Relaxed structures from a DFT study of atomic H adsorbed on fluorinated anatase TiO2(101), with 5.2 terminal F and 5.2 bridging F per nm²

They can include metastable forms and reference structures, such as a clean host or a free molecule. Learned potentials proposed many of the starting structures, and made any amorphous part.

A slab (F24HO84Ti48, net moment 1 μB), relaxed in r2SCAN+rVV10 with the first 42 atoms held:
157
Lattice="11.3252 0 0 0 10.2475 0 0 0 32" pbc="T T F"
F 3.767 3.546 5.002
F 7.538 3.544 5.002
F 11.314 3.545 5
F 1.879 8.669 5.002
F 5.65 8.667 5.001
F 9.429 8.669 5.001
F 3.764 1.224 6.089
F 7.542 1.224 6.09
F 11.317 1.224 6.089
F 1.877 6.347 6.089
F 5.652 6.347 6.089
F 9.429 6.348 6.089
Ti 3.766 3.128 6.697
Ti 7.542 3.128 6.697
Ti 11.317 3.127 6.695
Ti 1.878 8.25 6.697
Ti 5.652 8.25 6.696
Ti 9.428 8.251 6.696
O 1.878 3.411 6.979
O 5.653 3.412 6.982
O 9.428 3.411 6.98
O 3.765 8.535 6.982
O 7.541 8.535 6.98
O 11.316 8.536 6.98
O 3.765 4.921 7.495
O 7.541 4.921 7.494
O 11.316 4.92 7.494
O 1.878 10.044 7.495
O 5.653 10.044 7.493
O 9.428 10.045 7.494
Ti 3.766 0.142 7.724
Ti 7.541 0.141 7.724
Ti 11.317 0.142 7.724
Ti 1.879 5.265 7.725
Ti 5.654 5.265 7.725
Ti 9.43 5.266 7.725
O 3.767 1.957 8.402
O 7.542 1.957 8.403
O 11.316 1.958 8.403
O 1.879 7.081 8.402
O 5.655 7.081 8.403
O 9.43 7.081 8.403
O 1.878 4.923 9.572
O 5.655 4.924 9.571
O 9.43 4.924 9.575
O 3.767 10.047 9.569
O 7.543 10.045 9.573
O 11.314 10.046 9.573
Ti 3.765 1.678 10.265
Ti 7.545 1.675 10.266
Ti 11.315 1.675 10.266
Ti 1.874 6.802 10.267
Ti 5.657 6.809 10.268
Ti 9.43 6.796 10.266
O 1.878 2.023 10.461
O 5.655 2.024 10.462
O 9.43 2.023 10.464
O 3.766 7.145 10.464
O 7.544 7.148 10.464
O 11.315 7.147 10.465
O 3.767 3.506 11.04
O 7.543 3.504 11.045
O 11.316 3.503 11.046
O 1.876 8.629 11.038
O 5.656 8.63 11.039
O 9.43 8.628 11.047
Ti 1.877 3.858 11.205
Ti 5.656 3.861 11.189
Ti 9.43 3.857 11.221
Ti 3.764 8.977 11.206
Ti 7.546 8.983 11.217
Ti 11.314 8.984 11.219
O 3.764 0.59 11.907
O 7.549 0.587 11.913
O 11.314 0.588 11.915
O 1.869 5.711 11.913
O 5.663 5.714 11.912
O 9.428 5.712 11.92
O 1.881 3.547 13.107
O 5.652 3.552 13.097
O 9.433 3.551 13.116
O 3.764 8.671 13.09
O 7.544 8.676 13.116
O 11.316 8.677 13.117
Ti 3.764 0.282 13.764
Ti 7.551 0.28 13.779
Ti 11.315 0.281 13.781
Ti 1.871 5.411 13.776
Ti 5.658 5.426 13.774
Ti 9.429 5.398 13.78
O 1.881 0.643 13.968
O 5.655 0.644 13.955
O 9.431 0.631 13.983
O 3.765 5.757 13.961
O 7.545 5.762 13.99
O 11.312 5.761 13.99
O 7.547 2.119 14.548
O 3.769 2.109 14.586
O 11.315 2.115 14.567
O 1.873 7.237 14.56
O 5.657 7.238 14.559
O 9.429 7.243 14.573
Ti 1.878 2.468 14.708
Ti 5.659 2.473 14.658
Ti 3.761 7.576 14.72
Ti 7.549 7.592 14.748
Ti 11.311 7.591 14.75
Ti 9.431 2.457 14.752
O 1.884 4.341 15.443
O 5.644 4.339 15.439
O 3.768 9.45 15.407
O 9.425 4.335 15.456
O 7.536 9.482 15.46
O 11.32 9.481 15.459
O 1.832 2.184 16.631
O 5.735 2.168 16.602
O 3.762 7.303 16.607
O 7.55 7.325 16.643
O 11.308 7.326 16.644
O 9.423 2.171 16.657
Ti 3.764 9.145 17.225
Ti 1.865 4.048 17.267
Ti 9.429 4.003 17.273
Ti 5.659 4.08 17.262
Ti 7.548 9.141 17.281
Ti 11.314 9.145 17.28
O 3.764 4.357 17.527
O 7.544 4.362 17.534
O 11.308 4.372 17.524
O 1.878 9.498 17.515
O 5.655 9.499 17.512
O 9.427 9.531 17.524
O 3.775 0.801 17.778
O 1.875 5.879 18.038
O 5.654 5.875 18.013
Ti 5.627 1.112 18.103
O 9.425 5.875 18.076
O 0.024 0.737 18.182
O 7.503 0.733 18.192
Ti 1.886 1.079 18.216
Ti 3.754 6.169 18.307
Ti 7.558 6.16 18.343
Ti 11.302 6.162 18.344
Ti 9.417 1.039 18.387
F 1.856 2.939 18.922
F 5.634 2.904 18.909
F 3.769 8.082 18.901
F 7.546 8.056 18.945
F 11.304 8.059 18.944
F 9.428 2.936 18.956
F 2.499 0.684 19.948
F 0.014 5.731 20.038
F 7.496 5.729 20.037
F 3.783 5.773 20.012
F 4.926 0.65 20.051
F 9.43 0.607 20.084
H 3.928 0.651 20.106

A slab (F24HO84Ti48, net moment 1 μB), relaxed in r2SCAN+rVV10 with the first 42 atoms held:
157
Lattice="11.3252 0 0 0 10.2475 0 0 0 32" pbc="T T F"
F 3.767 3.546 5.002
F 7.538 3.544 5.002
F 11.314 3.545 5
F 1.879 8.669 5.002
F 5.65 8.667 5.001
F 9.429 8.669 5.001
F 3.764 1.224 6.089
F 7.542 1.224 6.09
F 11.317 1.224 6.089
F 1.877 6.347 6.089
F 5.652 6.347 6.089
F 9.429 6.348 6.089
Ti 3.766 3.128 6.697
Ti 7.542 3.128 6.697
Ti 11.317 3.127 6.695
Ti 1.878 8.25 6.697
Ti 5.652 8.25 6.696
Ti 9.428 8.251 6.696
O 1.878 3.411 6.979
O 5.653 3.412 6.982
O 9.428 3.411 6.98
O 3.765 8.535 6.982
O 7.541 8.535 6.98
O 11.316 8.536 6.98
O 3.765 4.921 7.495
O 7.541 4.921 7.494
O 11.316 4.92 7.494
O 1.878 10.044 7.495
O 5.653 10.044 7.493
O 9.428 10.045 7.494
Ti 3.766 0.142 7.724
Ti 7.541 0.141 7.724
Ti 11.317 0.142 7.724
Ti 1.879 5.265 7.725
Ti 5.654 5.265 7.725
Ti 9.43 5.266 7.725
O 3.767 1.957 8.402
O 7.542 1.957 8.403
O 11.316 1.958 8.403
O 1.879 7.081 8.402
O 5.655 7.081 8.403
O 9.43 7.081 8.403
O 1.878 4.924 9.573
O 5.654 4.923 9.574
O 9.428 4.923 9.573
O 3.767 10.047 9.571
O 7.54 10.047 9.572
O 11.316 10.047 9.57
Ti 3.77 1.677 10.266
Ti 7.541 1.676 10.266
Ti 11.313 1.68 10.264
Ti 1.88 6.811 10.269
Ti 5.656 6.796 10.266
Ti 9.425 6.796 10.267
O 1.879 2.027 10.463
O 5.654 2.024 10.463
O 9.429 2.024 10.463
O 3.768 7.146 10.463
O 7.541 7.145 10.466
O 11.315 7.146 10.462
O 3.766 3.505 11.045
O 7.541 3.504 11.046
O 11.316 3.505 11.046
O 1.879 8.63 11.036
O 5.655 8.628 11.043
O 9.427 8.628 11.04
Ti 1.879 3.865 11.187
Ti 5.656 3.857 11.22
Ti 9.427 3.858 11.218
Ti 3.771 8.981 11.209
Ti 7.541 8.983 11.217
Ti 11.312 8.977 11.204
O 3.772 0.587 11.908
O 7.541 0.589 11.912
O 11.312 0.587 11.905
O 1.879 5.718 11.918
O 5.653 5.711 11.917
O 9.43 5.712 11.917
O 5.658 3.549 13.114
O 1.879 3.558 13.1
O 9.424 3.551 13.115
O 3.761 8.672 13.105
O 7.543 8.678 13.111
O 11.318 8.669 13.102
Ti 3.777 0.28 13.771
Ti 7.541 0.282 13.777
Ti 11.307 0.288 13.761
Ti 1.88 5.431 13.781
Ti 5.658 5.398 13.779
Ti 9.423 5.4 13.78
O 1.879 0.639 13.956
O 5.657 0.642 13.968
O 9.426 0.645 13.967
O 3.767 5.76 13.984
O 7.541 5.756 13.985
O 11.315 5.764 13.981
O 3.766 2.115 14.555
O 7.542 2.113 14.588
O 11.319 2.115 14.556
Ti 1.881 2.471 14.643
O 1.877 7.239 14.578
O 5.656 7.239 14.558
O 9.426 7.24 14.564
Ti 9.426 2.462 14.747
Ti 3.778 7.588 14.733
Ti 7.54 7.588 14.746
Ti 11.305 7.588 14.723
Ti 5.656 2.459 14.75
O 3.795 9.473 15.436
O 7.539 9.471 15.447
O 11.293 9.476 15.421
O 1.873 4.33 15.453
O 5.65 4.34 15.454
O 9.44 4.345 15.455
O 1.888 2.144 16.594
O 5.632 2.177 16.645
O 9.446 2.185 16.642
O 3.788 7.316 16.631
O 7.536 7.313 16.632
O 11.291 7.329 16.645
Ti 11.294 9.159 17.229
Ti 5.66 4.005 17.272
Ti 9.424 4.013 17.274
Ti 1.884 4.065 17.272
Ti 3.781 9.136 17.255
Ti 7.536 9.143 17.268
O 1.882 9.531 17.397
O 3.765 4.341 17.546
O 7.544 4.362 17.525
O 5.648 9.498 17.526
O 9.427 9.489 17.52
O 11.32 4.358 17.56
O 1.883 5.863 18.002
O 0 0.737 18.087
O 3.746 0.729 18.147
O 7.542 0.744 18.081
Ti 1.881 1.088 18.075
O 5.651 5.87 18.06
O 9.435 5.881 18.058
Ti 9.416 1.039 18.345
Ti 3.787 6.157 18.323
Ti 7.543 6.158 18.334
Ti 11.307 6.17 18.305
Ti 5.657 1.035 18.364
F 1.873 2.836 18.936
F 5.668 2.929 18.948
F 9.414 2.928 18.945
F 0.154 8.142 18.947
F 3.681 8.064 18.925
F 7.539 8.057 18.931
F 9.47 0.591 20.043
F 7.544 5.736 20.032
F 0.018 5.841 20.026
F 3.734 5.759 20.027
F 1.724 0.083 20.073
F 5.671 0.602 20.061
H 1.2 9.55 20.053
